Relaxed surfaces of Sr3Ga2O6 (I4/mmm)

Miller indices refer to the conventional cell with roughly a = 3.9 Å, c = 20.1 Å. A slab's termination, or an adsorbate's site, needn't be the most stable one. Unless it was free, the lattice is the bulk crystal's, which may come from another functional.

A (001) slab with H2O added as an adsorbate (8 Ga, 2 H, 25 O and 12 Sr atoms), relaxed in r2SCAN with the first 20 atoms held:
47
Lattice="7.7018 0 0 0 7.7018 0 0 0 23.3194" pbc="T T F"
O 3.844 0.001 6.45
O 7.697 0.001 6.45
O 3.844 3.852 6.45
O 7.697 3.852 6.45
Sr 1.918 1.926 6.76
Sr 5.769 1.927 6.762
Sr 1.918 5.778 6.76
Sr 5.769 5.777 6.762
Ga 3.844 0.001 8.302
Ga 7.695 0.001 8.302
Ga 3.844 3.852 8.302
Ga 7.696 3.852 8.302
O 1.915 0.003 8.705
O 5.774 -0.001 8.702
O 3.847 1.923 8.7
O 7.694 1.93 8.7
O 1.923 3.85 8.706
O 5.766 3.854 8.702
O 3.843 5.781 8.701
O 7.697 5.774 8.701
Sr 1.92 1.923 10.404
Sr 5.77 1.923 10.404
Sr 1.916 5.782 10.425
Sr 5.772 5.781 10.409
O 5.771 0 12.105
O 3.842 1.924 12.11
O 7.698 1.921 12.075
O 1.919 3.847 12.102
O 5.773 3.853 12.094
O 3.85 5.776 12.102
O 1.912 0.004 12.157
O 7.691 5.789 12.17
Ga 7.69 0.01 12.511
Ga 7.697 3.845 12.507
Ga 3.85 3.852 12.489
Ga 3.848 7.694 12.526
Sr 1.924 1.94 14.037
Sr 5.754 1.945 14.055
Sr 1.979 5.705 14.14
Sr 5.772 5.759 14.074
O 7.688 3.798 14.346
O 3.843 3.861 14.344
O 7.591 0.146 14.373
O 3.868 7.696 14.37
H 0.356 7.19 15.576
O 0.768 6.527 16.277
H 0.982 7.019 17.071

A (001) slab with H2O added as an adsorbate (8 Ga, 2 H, 25 O and 12 Sr atoms), relaxed in r2SCAN with the first 20 atoms held:
47
Lattice="7.7018 0 0 0 7.7018 0 0 0 23.3194" pbc="T T F"
O 3.844 0.001 6.45
O 7.697 0.001 6.45
O 3.844 3.852 6.45
O 7.697 3.852 6.45
Sr 1.918 1.926 6.76
Sr 5.769 1.927 6.762
Sr 1.918 5.778 6.76
Sr 5.769 5.777 6.762
Ga 3.844 0.001 8.302
Ga 7.695 0.001 8.302
Ga 3.844 3.852 8.302
Ga 7.696 3.852 8.302
O 1.915 0.003 8.705
O 5.774 -0.001 8.702
O 3.847 1.923 8.7
O 7.694 1.93 8.7
O 1.923 3.85 8.706
O 5.766 3.854 8.702
O 3.843 5.781 8.701
O 7.697 5.774 8.701
Sr 1.914 1.926 10.414
Sr 5.775 1.927 10.413
Sr 1.914 5.777 10.406
Sr 5.775 5.777 10.405
O 1.916 0.002 12.118
O 5.773 0.003 12.114
O 3.844 1.927 12.089
O 5.774 3.85 12.117
O 1.915 3.851 12.115
O 3.845 5.777 12.102
O 7.695 5.778 12.082
O 7.696 1.926 12.192
Ga 3.845 3.862 12.492
Ga 7.695 3.859 12.52
Ga 3.845 7.693 12.492
Ga 7.695 7.696 12.52
Sr 2.009 1.928 14.078
Sr 5.681 1.925 14.077
Sr 1.916 5.777 14.077
Sr 5.773 5.777 14.077
O 3.845 0.026 14.343
O 3.845 3.827 14.343
O 7.695 3.974 14.371
O 7.695 7.58 14.371
H 7.696 1.094 15.462
H 7.696 2.757 15.463
O 7.697 1.925 16.029

A (001) slab with H2O added as an adsorbate (8 Ga, 2 H, 25 O and 12 Sr atoms), relaxed in r2SCAN with the first 20 atoms held:
47
Lattice="7.7018 0 0 0 7.7018 0 0 0 23.3194" pbc="T T F"
O 3.844 0.001 6.45
O 7.697 0.001 6.45
O 3.844 3.852 6.45
O 7.697 3.852 6.45
Sr 1.918 1.926 6.76
Sr 5.769 1.927 6.762
Sr 1.918 5.778 6.76
Sr 5.769 5.777 6.762
Ga 3.844 0.001 8.302
Ga 7.695 0.001 8.302
Ga 3.844 3.852 8.302
Ga 7.696 3.852 8.302
O 1.915 0.003 8.705
O 5.774 -0.001 8.702
O 3.847 1.923 8.7
O 7.694 1.93 8.7
O 1.923 3.85 8.706
O 5.766 3.854 8.702
O 3.843 5.781 8.701
O 7.697 5.774 8.701
Sr 1.913 1.927 10.421
Sr 5.776 1.928 10.422
Sr 1.923 5.775 10.401
Sr 5.767 5.776 10.4
O 7.696 5.754 12.01
O 1.908 0.002 12.107
O 5.781 0 12.099
O 3.845 1.925 12.052
O 1.913 3.849 12.138
O 5.777 3.851 12.146
O 3.844 5.779 12.113
O 7.695 1.944 12.275
Ga 3.844 0.015 12.472
Ga 3.846 3.839 12.517
Ga 7.696 3.877 12.471
Ga 7.695 7.672 12.525
Sr 1.98 1.895 14.149
Sr 1.962 5.825 14.069
Sr 5.727 5.823 14.066
Sr 5.705 1.884 14.155
O 3.845 0.025 14.33
O 7.696 7.434 14.346
O 3.848 3.815 14.362
O 0 4.194 14.361
H 7.694 3.379 14.969
H 7.694 1.126 15.565
O 7.692 2.09 15.72

A (001) slab with NH3 added as an adsorbate (8 Ga, 3 H, 1 N, 24 O and 12 Sr atoms), relaxed in r2SCAN with the first 20 atoms held:
48
Lattice="7.7018 0 0 0 7.7018 0 0 0 23.3194" pbc="T T F"
O 3.844 0.001 6.45
O 7.697 0.001 6.45
O 3.844 3.852 6.45
O 7.697 3.852 6.45
Sr 1.918 1.926 6.76
Sr 5.769 1.927 6.762
Sr 1.918 5.778 6.76
Sr 5.769 5.777 6.762
Ga 3.844 0.001 8.302
Ga 7.695 0.001 8.302
Ga 3.844 3.852 8.302
Ga 7.696 3.852 8.302
O 1.915 0.003 8.705
O 5.774 -0.001 8.702
O 3.847 1.923 8.7
O 7.694 1.93 8.7
O 1.923 3.85 8.706
O 5.766 3.854 8.702
O 3.843 5.781 8.701
O 7.697 5.774 8.701
Sr 1.916 1.924 10.406
Sr 5.773 1.924 10.408
Sr 1.917 5.78 10.421
Sr 5.772 5.78 10.406
O 1.915 0.005 12.141
O 5.77 0.001 12.114
O 3.842 1.927 12.102
O 7.697 1.924 12.114
O 1.917 3.847 12.114
O 5.773 3.853 12.103
O 3.851 5.777 12.112
O 7.69 5.784 12.14
Ga 3.843 0 12.519
Ga 7.695 0.001 12.532
Ga 3.847 3.85 12.5
Ga 7.697 3.854 12.52
Sr 1.927 1.935 14.033
Sr 5.767 1.929 14.049
Sr 5.76 5.77 14.033
Sr 1.957 5.74 14.121
O 3.86 0.017 14.369
O 7.643 0.053 14.392
O 3.852 3.845 14.354
O 7.681 3.837 14.371
H 0.601 7.088 16.101
N 1.216 6.461 16.638
H 0.642 5.867 17.222
H 1.795 7.021 17.249

A (001) slab with NH3 added as an adsorbate (8 Ga, 3 H, 1 N, 24 O and 12 Sr atoms), relaxed in r2SCAN with the first 20 atoms held:
48
Lattice="7.7018 0 0 0 7.7018 0 0 0 23.3194" pbc="T T F"
O 3.844 0.001 6.45
O 7.697 0.001 6.45
O 3.844 3.852 6.45
O 7.697 3.852 6.45
Sr 1.918 1.926 6.76
Sr 5.769 1.927 6.762
Sr 1.918 5.778 6.76
Sr 5.769 5.777 6.762
Ga 3.844 0.001 8.302
Ga 7.695 0.001 8.302
Ga 3.844 3.852 8.302
Ga 7.696 3.852 8.302
O 1.915 0.003 8.705
O 5.774 -0.001 8.702
O 3.847 1.923 8.7
O 7.694 1.93 8.7
O 1.923 3.85 8.706
O 5.766 3.854 8.702
O 3.843 5.781 8.701
O 7.697 5.774 8.701
Sr 1.916 1.924 10.405
Sr 5.773 1.923 10.407
Sr 1.917 5.779 10.421
Sr 5.773 5.78 10.404
O 1.916 0.004 12.14
O 5.772 -0.001 12.11
O 3.843 1.925 12.101
O 7.698 1.923 12.112
O 1.918 3.846 12.112
O 5.771 3.852 12.102
O 3.851 5.777 12.11
O 7.691 5.781 12.139
Ga 3.845 -0.001 12.518
Ga 3.847 3.848 12.498
Ga 7.697 3.851 12.52
Ga 7.697 7.701 12.531
Sr 1.926 1.935 14.033
Sr 5.767 1.928 14.049
Sr 5.759 5.77 14.032
Sr 1.962 5.736 14.125
O 3.861 0.015 14.367
O 7.64 0.056 14.391
O 3.849 3.846 14.352
O 7.68 3.837 14.369
H 0.563 7.076 16.048
N 1.174 6.471 16.622
H 0.591 5.883 17.205
H 1.72 7.061 17.237

A (001) slab (8 Ga, 24 O and 12 Sr atoms), relaxed in r2SCAN with the first 20 atoms held:
44
Lattice="7.7018 0 0 0 7.7018 0 0 0 23.3194" pbc="T T F"
O 3.844 0.001 6.45
O 7.697 0.001 6.45
O 3.844 3.852 6.45
O 7.697 3.852 6.45
Sr 1.918 1.926 6.76
Sr 5.769 1.927 6.762
Sr 1.918 5.778 6.76
Sr 5.769 5.777 6.762
Ga 3.844 0.001 8.302
Ga 7.695 0.001 8.302
Ga 3.844 3.852 8.302
Ga 7.696 3.852 8.302
O 1.915 0.003 8.705
O 5.774 -0.001 8.702
O 3.847 1.923 8.7
O 7.694 1.93 8.7
O 1.923 3.85 8.706
O 5.766 3.854 8.702
O 3.843 5.781 8.701
O 7.697 5.774 8.701
Sr 1.919 1.926 10.41
Sr 5.771 1.926 10.409
Sr 1.918 5.778 10.41
Sr 5.77 5.778 10.409
O 1.919 0.002 12.122
O 5.769 0.002 12.114
O 3.845 1.927 12.117
O 7.696 1.926 12.114
O 1.919 3.853 12.118
O 5.77 3.851 12.117
O 3.844 5.777 12.116
O 7.694 5.778 12.12
Ga 3.847 0.001 12.518
Ga 7.694 0.002 12.518
Ga 7.696 3.85 12.518
Ga 3.846 3.851 12.517
Sr 1.921 1.924 14.058
Sr 5.772 1.925 14.06
Sr 1.922 5.775 14.057
Sr 5.773 5.775 14.059
O 3.847 0.001 14.369
O 7.692 0.004 14.369
O 3.843 3.854 14.369
O 7.695 3.851 14.369
